Relaxed structures from a DFT study of gaseous Zn(OSiMe3)2; name: bis(trimethylsiloxo)zinc

They can include metastable forms and fragments. An ion may have rearranged or come apart. Learned potentials proposed many of the starting structures.

The neutral form of Zn(OSiMe3)2 (6 C, 18 H, 2 O, 2 Si and 1 Zn atoms, singlet), relaxed in ωB97X-D3(BJ):
29
pbc="F F F"
Zn -0.774 -0.544 -1.18
C -0.747 -0.997 2.351
Si -0.676 -2.486 1.211
C -1.879 -3.791 1.79
C 1.066 -3.171 1.226
O -1.088 -2.039 -0.314
H -1.752 -0.543 2.352
H -0.508 -1.279 3.39
H -0.022 -0.223 2.048
H -1.859 -4.664 1.119
H -2.909 -3.399 1.804
H -1.631 -4.137 2.807
H 1.153 -4.04 0.554
H 1.358 -3.495 2.239
H 1.796 -2.414 0.895
C 1.832 2.408 -2.842
Si 0.344 2.252 -1.723
C -0.746 3.758 -1.904
C 0.919 2.107 0.061
O -0.511 0.911 -2.129
H 1.521 2.467 -3.897
H 2.502 1.539 -2.737
H 2.414 3.315 -2.608
H -0.195 4.681 -1.658
H -1.114 3.85 -2.939
H -1.622 3.697 -1.239
H 1.511 2.985 0.364
H 1.557 1.218 0.208
H 0.063 2.033 0.753

The cation of Zn(OSiMe3)2 (6 C, 18 H, 2 O, 2 Si and 1 Zn atoms, charge +1, doublet), relaxed in ωB97X-D3(BJ):
29
pbc="F F F"
Zn -0.65 -0.355 -0.386
C -0.673 -4.38 0.897
Si -1.163 -2.659 1.402
C 0.295 -1.773 2.2
C -2.618 -2.678 2.559
O -1.554 -1.779 0.042
H 0.198 -4.373 0.222
H -0.414 -4.989 1.778
H -1.502 -4.882 0.373
H 0.034 -0.74 2.497
H 1.172 -1.739 1.527
H 0.628 -2.286 3.117
H -2.903 -1.661 2.872
H -2.39 -3.26 3.466
H -3.493 -3.14 2.074
C 1.45 2.156 -3.346
Si 1.069 2.277 -1.549
C -0.483 3.863 -1.631
C 2.281 3.124 -0.455
O 0.21 1.131 -0.906
H 0.581 1.831 -3.936
H 2.245 1.398 -3.467
H 1.83 3.108 -3.743
H 0.135 4.658 -2.067
H -1.215 3.375 -2.284
H -0.727 3.937 -0.566
H 2.649 4.059 -0.903
H 3.144 2.446 -0.33
H 1.867 3.329 0.543

The anion of Zn(OSiMe3)2 (6 C, 18 H, 2 O, 2 Si and 1 Zn atoms, charge -1, doublet), relaxed in ωB97X-D3(BJ):
29
pbc="F F F"
Zn -1.921 0.662 1.275
C 2.062 -1.861 0.773
Si 0.313 -1.702 1.469
C 0.385 -2.277 3.267
C -0.76 -2.952 0.544
O -0.209 -0.199 1.32
H 2.75 -1.181 1.303
H 2.451 -2.89 0.869
H 2.077 -1.585 -0.294
H -0.62 -2.242 3.72
H 1.04 -1.616 3.858
H 0.768 -3.309 3.353
H -1.789 -2.945 0.942
H -0.362 -3.977 0.636
H -0.815 -2.699 -0.528
C -1.262 3.447 -2.476
Si -0.796 2.121 -1.209
C 0.832 2.651 -0.421
C -0.443 0.541 -2.18
O -1.983 1.943 -0.14
H -1.443 4.413 -1.975
H -2.186 3.167 -3.009
H -0.462 3.591 -3.224
H 1.631 2.772 -1.174
H 0.715 3.609 0.114
H 1.142 1.884 0.306
H 0.349 0.693 -2.935
H -1.35 0.187 -2.699
H -0.114 -0.248 -1.486
